Relaxed structures: Ca5Zn4Ga

Films of Ca5Zn4Ga with (101) faces were cut to different thicknesses. Each has the bulk's composition, and bare surfaces. Indices refer to the conventional cell of the ordered crystal (P4/mmm). On the cubic axes of the simpler crystal in which Zn and Ga aren't told apart, (101) is of the type {510}. The in-plane lattice was held at the bulk's, and all atoms relaxed.

Ca5Zn4Ga (P4/mmm), relaxed in PBEsol:
{"group": "P4/mmm", "cell": {"a": 3.617, "c": 18.015}, "sites": [["Ca", "1a", 0, 0, 0], ["Ca", "2g", 0, 0, 0.2011], ["Ca", "2g", 0, 0, 0.4008], ["Ga", "1d", 0.5, 0.5, 0.5], ["Zn", "2h", 0.5, 0.5, 0.099], ["Zn", "2h", 0.5, 0.5, 0.3011]]}

The (101) surface of Ca5Zn4Ga (P4/mmm), 3.5 Å film, relaxed in r2SCAN:
10
Lattice="18.5901 0 0 0 3.6588 0 0 0 15.8462" pbc="T T F"
Ca 9.981 0 6.071
Zn 1.402 1.829 6.658
Zn 6.126 1.829 7.642
Ca 3.58 0 7.814
Ca 17.864 0 7.923
Ga 8.569 1.829 7.923
Ca 13.558 0 8.032
Zn 11.011 1.829 8.204
Zn 15.736 1.829 9.188
Ca 7.156 0 9.775

The (101) surface of Ca5Zn4Ga (P4/mmm), 3.5 Å film, relaxed in PBEsol:
10
Lattice="18.3764 0 0 0 3.6173 0 0 0 15.8462" pbc="T T F"
Ca 9.901 0 6.068
Zn 1.418 1.809 6.648
Zn 6.001 1.809 7.661
Ca 13.477 0 7.845
Ca 17.658 0 7.923
Ga 8.47 1.809 7.923
Ca 3.464 0 8.001
Zn 10.939 1.809 8.185
Zn 15.523 1.809 9.198
Ca 7.04 0 9.778

The (101) surface of Ca5Zn4Ga (P4/mmm), 7.1 Å film, relaxed in r2SCAN:
20
Lattice="18.5901 0 0 0 3.6588 0 0 0 19.3946" pbc="T T F"
Ca 10.083 0 6.193
Ca 14.278 0 6.821
Zn 2.586 1.829 6.99
Zn 5.201 1.829 7.579
Ga 7.907 1.829 7.621
Zn 11.998 1.829 7.874
Ca 18.229 0 7.998
Zn 15.81 1.829 8.904
Ca 3.016 0 9.289
Ca 6.507 0 9.743
Ca 9.904 0 9.652
Ca 13.396 0 10.106
Zn 0.601 1.829 10.49
Ca 16.772 0 11.397
Zn 4.413 1.829 11.521
Ga 8.505 1.829 11.774
Zn 11.211 1.829 11.815
Zn 13.825 1.829 12.405
Ca 2.133 0 12.573
Ca 6.328 0 13.202

The (101) surface of Ca5Zn4Ga (P4/mmm), 7.1 Å film, relaxed in PBEsol:
20
Lattice="18.3764 0 0 0 3.6173 0 0 0 19.3946" pbc="T T F"
Ca 9.993 0 6.214
Ca 14.12 0 6.853
Zn 2.508 1.809 7.009
Zn 5.117 1.809 7.608
Ga 7.843 1.809 7.661
Zn 11.856 1.809 7.907
Ca 18.005 0 7.999
Zn 15.628 1.809 8.955
Ca 2.976 0 9.285
Ca 9.799 0 9.649
Ca 6.424 0 9.745
Ca 13.246 0 10.11
Zn 0.595 1.809 10.44
Ca 16.594 0 11.395
Zn 4.366 1.809 11.488
Ga 8.379 1.809 11.734
Zn 11.105 1.809 11.786
Zn 13.715 1.809 12.385
Ca 2.102 0 12.542
Ca 6.229 0 13.181

The (101) surface of Ca5Zn4Ga (P4/mmm), 10.6 Å film, relaxed in r2SCAN:
30
Lattice="18.5901 0 0 0 3.6588 0 0 0 22.9429" pbc="T T F"
Ca 10.324 0 6.496
Zn 2.684 1.829 6.579
Ca 14.257 0 7.104
Zn 5.228 1.829 7.329
Ga 8.033 1.829 7.681
Ca 18.124 0 7.835
Zn 12.08 1.829 8.405
Ca 2.945 0 8.914
Zn 15.886 1.829 9.101
Ca 6.355 0 9.515
Ca 9.873 0 9.878
Zn 0.687 1.829 10.121
Ca 13.601 0 10.565
Zn 4.287 1.829 11.098
Ca 17.138 0 11.471
Ga 7.842 1.829 11.471
Zn 11.398 1.829 11.845
Ca 2.084 0 12.378
Zn 14.998 1.829 12.822
Ca 5.812 0 13.065
Ca 9.33 0 13.428
Zn 18.389 1.829 13.842
Ca 12.74 0 14.029
Zn 3.605 1.829 14.538
Ca 16.151 0 15.108
Ga 7.652 1.829 15.262
Zn 10.457 1.829 15.614
Ca 1.428 0 15.839
Ca 5.361 0 16.447
Zn 13.001 1.829 16.364

The (101) surface of Ca5Zn4Ga (P4/mmm), 10.6 Å film, relaxed in PBEsol:
30
Lattice="18.3764 0 0 0 3.6173 0 0 0 22.9429" pbc="T T F"
Ca 10.239 0 6.541
Zn 2.574 1.809 6.637
Ca 14.1 0 7.157
Zn 5.13 1.809 7.368
Ga 7.96 1.809 7.737
Ca 17.911 0 7.857
Zn 11.938 1.809 8.46
Ca 2.906 0 8.945
Zn 15.708 1.809 9.146
Ca 6.273 0 9.531
Ca 9.755 0 9.883
Zn 0.668 1.809 10.129
Ca 13.451 0 10.58
Zn 4.246 1.809 11.112
Ca 16.94 0 11.471
Ga 7.752 1.809 11.471
Zn 11.259 1.809 11.831
Ca 2.054 0 12.363
Zn 14.836 1.809 12.814
Ca 5.75 0 13.06
Ca 9.232 0 13.412
Zn 18.173 1.809 13.797
Ca 12.599 0 13.998
Zn 3.567 1.809 14.483
Ca 15.97 0 15.086
Ga 7.545 1.809 15.206
Zn 10.374 1.809 15.574
Ca 1.404 0 15.786
Zn 12.931 1.809 16.306
Ca 5.265 0 16.402

The (101) surface of Ca5Zn4Ga (P4/mmm), 14.2 Å film, relaxed in r2SCAN:
40
Lattice="18.5901 0 0 0 3.6588 0 0 0 26.4913" pbc="T T F"
Zn 1.473 1.829 6.5
Ca 10.164 0 6.688
Zn 4.008 1.829 6.709
Ca 13.877 0 7.38
Ca 17.677 0 7.724
Ca 6.23 0 8.425
Ga 8.625 1.829 8.423
Zn 11.668 1.829 8.649
Ca 2.62 0 8.65
Zn 15.676 1.829 9.238
Zn 0.353 1.829 9.94
Ca 9.914 0 10.46
Zn 4.573 1.829 10.55
Ca 13.446 0 10.841
Ga 7.403 1.829 10.792
Ca 17 0 11.464
Ca 2.145 0 11.973
Zn 11.454 1.829 12.502
Ca 5.808 0 12.686
Zn 14.855 1.829 13.014
Zn 0.104 1.829 13.477
Ca 9.151 0 13.805
Zn 3.505 1.829 13.989
Ca 12.814 0 14.518
Ca 16.548 0 15.027
Ca 1.513 0 15.65
Ga 7.556 1.829 15.699
Zn 10.385 1.829 15.941
Ca 5.044 0 16.032
Zn 14.606 1.829 16.551
Zn 17.873 1.829 17.254
Ca 12.339 0 17.841
Zn 3.291 1.829 17.842
Ca 8.729 0 18.066
Ga 6.334 1.829 18.068
Ca 15.872 0 18.768
Ca 1.081 0 19.111
Ca 4.795 0 19.803
Zn 10.951 1.829 19.782
Zn 13.486 1.829 19.991

The (101) surface of Ca5Zn4Ga (P4/mmm), 14.2 Å film, relaxed in PBEsol:
40
Lattice="18.3764 0 0 0 3.6173 0 0 0 26.4913" pbc="T T F"
Zn 1.512 1.809 6.591
Ca 10.105 0 6.756
Zn 4.046 1.809 6.833
Ca 13.788 0 7.397
Ca 17.52 0 7.8
Ga 8.521 1.809 8.45
Ca 6.157 0 8.594
Ca 2.614 0 8.738
Zn 11.634 1.809 8.693
Zn 15.509 1.809 9.286
Zn 0.389 1.809 10
Ca 9.855 0 10.431
Zn 4.515 1.809 10.662
Ca 13.326 0 10.835
Ga 7.382 1.809 10.914
Ca 16.823 0 11.484
Ca 2.125 0 12.026
Zn 11.333 1.809 12.458
Ca 5.746 0 12.781
Zn 14.712 1.809 13.001
Zn 0.074 1.809 13.491
Ca 9.041 0 13.711
Zn 3.454 1.809 14.034
Ca 12.662 0 14.466
Ca 16.34 0 15.007
Ga 7.404 1.809 15.578
Ca 1.461 0 15.656
Zn 10.271 1.809 15.83
Ca 4.932 0 16.06
Zn 14.398 1.809 16.492
Zn 17.654 1.809 17.205
Ca 12.172 0 17.753
Zn 3.152 1.809 17.799
Ca 8.63 0 17.897
Ga 6.266 1.809 18.042
Ca 15.643 0 18.691
Ca 0.999 0 19.094
Ca 4.682 0 19.736
Zn 10.741 1.809 19.659
Zn 13.275 1.809 19.9
